Relaxed crystal structures

LaAg(IO3)4 (Cc), relaxed in r2SCAN+rVV10:
{"group": "Cc", "cell": {"a": 31.651, "b": 5.591, "c": 12.917, "beta": 90.44}, "sites": [["Ag", "4a", 0.0014, 0.2129, -0.0016], ["Ag", "4a", 0.0739, 0.2582, 0.4135], ["La", "4a", 0.1174, 0.2975, 0.1169], ["La", "4a", 0.4096, 0.1922, 0.1184], ["I", "4a", 0.0298, 0.2377, 0.6604], ["I", "4a", 0.1366, 0.1952, 0.8257], ["I", "4a", 0.1946, 0.2395, 0.5203], ["I", "4a", 0.2334, 0.3074, 0.2518], ["I", "4a", 0.2925, 0.1821, 0.9867], ["I", "4a", 0.3318, 0.2596, 0.7221], ["I", "4a", 0.3918, 0.2962, 0.4084], ["I", "4a", 0.4733, 0.2028, 0.8221], ["O", "4a", 0.0097, 0.0476, 0.3135], ["O", "4a", 0.0131, 0.493, 0.8675], ["O", "4a", 0.052, 0.4592, 0.5707], ["O", "4a", 0.0582, 0.0159, 0.1079], ["O", "4a", 0.1004, 0.3801, 0.7473], ["O", "4a", 0.1034, 0.1705, 0.9389], ["O", "4a", 0.1189, 0.098, 0.2825], ["O", "4a", 0.1492, 0.4297, 0.4855], ["O", "4a", 0.1676, 0.0564, 0.6157], ["O", "4a", 0.1872, 0.4421, 0.1886], ["O", "4a", 0.1916, 0.0362, 0.4104], ["O", "4a", 0.234, 0.4883, 0.3675], ["O", "4a", 0.2561, 0.0174, 0.0684], ["O", "4a", 0.2731, 0.4581, 0.1748], ["O", "4a", 0.2903, 0.0049, 0.8699], ["O", "4a", 0.3357, 0.4451, 0.8375], ["O", "4a", 0.3409, 0.0569, 0.0426], ["O", "4a", 0.3608, 0.4433, 0.6311], ["O", "4a", 0.3751, 0.0528, 0.7544], ["O", "4a", 0.4109, 0.4305, 0.9652], ["O", "4a", 0.4236, 0.3356, 0.293], ["O", "4a", 0.4284, 0.0956, 0.4769], ["O", "4a", 0.4696, 0.1035, 0.6872], ["O", "4a", 0.4824, 0.3402, 0.0849]]}

LaAgZnAs2 (P3m1), relaxed in r2SCAN+rVV10:
{"group": "P3m1", "cell": {"a": 4.313, "c": 6.981}, "sites": [["La", "1a", 0, 0, 0], ["Ag", "1b", "1/3", "2/3", 0.3522], ["Zn", "1c", "2/3", "1/3", 0.6091], ["As", "1b", "1/3", "2/3", 0.7362], ["As", "1c", "2/3", "1/3", 0.2404]]}

NaLa2Ag3Te8 (P4mm), relaxed in r2SCAN+rVV10:
{"group": "P4mm", "cell": {"a": 4.395, "c": 20.843}, "sites": [["Na", "1a", 0, 0, 0], ["Ag", "1b", 0.5, 0.5, 0.2251], ["Ag", "2c", 0.5, 0, 0.1338], ["La", "1a", 0, 0, 0.529], ["La", "1b", 0.5, 0.5, 0.7357], ["Te", "1a", 0, 0, 0.2317], ["Te", "1a", 0, 0, 0.6918], ["Te", "1b", 0.5, 0.5, 0.0437], ["Te", "1b", 0.5, 0.5, 0.5752], ["Te", "2c", 0.5, 0, 0.4038], ["Te", "2c", 0.5, 0, 0.8621]]}

La5AgTe4 (Immm), relaxed in r2SCAN+rVV10:
{"group": "Immm", "cell": {"a": 4.481, "b": 6.468, "c": 22.946}, "sites": [["Ag", "2a", 0, 0, 0], ["La", "2d", 0.5, 0, 0.5], ["La", "4j", 0.5, 0, 0.0948], ["La", "4j", 0.5, 0, 0.3001], ["Te", "4i", 0, 0, 0.1979], ["Te", "4i", 0, 0, 0.3992]]}

LiLaAgTe4 (P4/nmm), relaxed in r2SCAN+rVV10:
{"group": "P4/nmm", "origin": 2, "cell": {"a": 4.381, "c": 20.796}, "sites": [["Li", "2c", 0.25, 0.25, 0.1045], ["Ag", "2a", 0.75, 0.25, 0], ["La", "2c", 0.25, 0.25, 0.604], ["Te", "2c", 0.25, 0.25, 0.4416], ["Te", "2c", 0.25, 0.25, 0.908], ["Te", "4f", 0.75, 0.25, 0.2697]]}

LaAg8Te6 (R-3), relaxed in r2SCAN+rVV10:
{"group": "R-3", "cell": {"a": 7.714, "c": 22.88}, "sites": [["Ag", "6c", 0, 0, 0.4351], ["Ag", "18f", 0.0286, 0.256, 0.138], ["La", "3a", 0, 0, 0], ["Te", "18f", 0.0029, 0.2988, 0.2602]]}
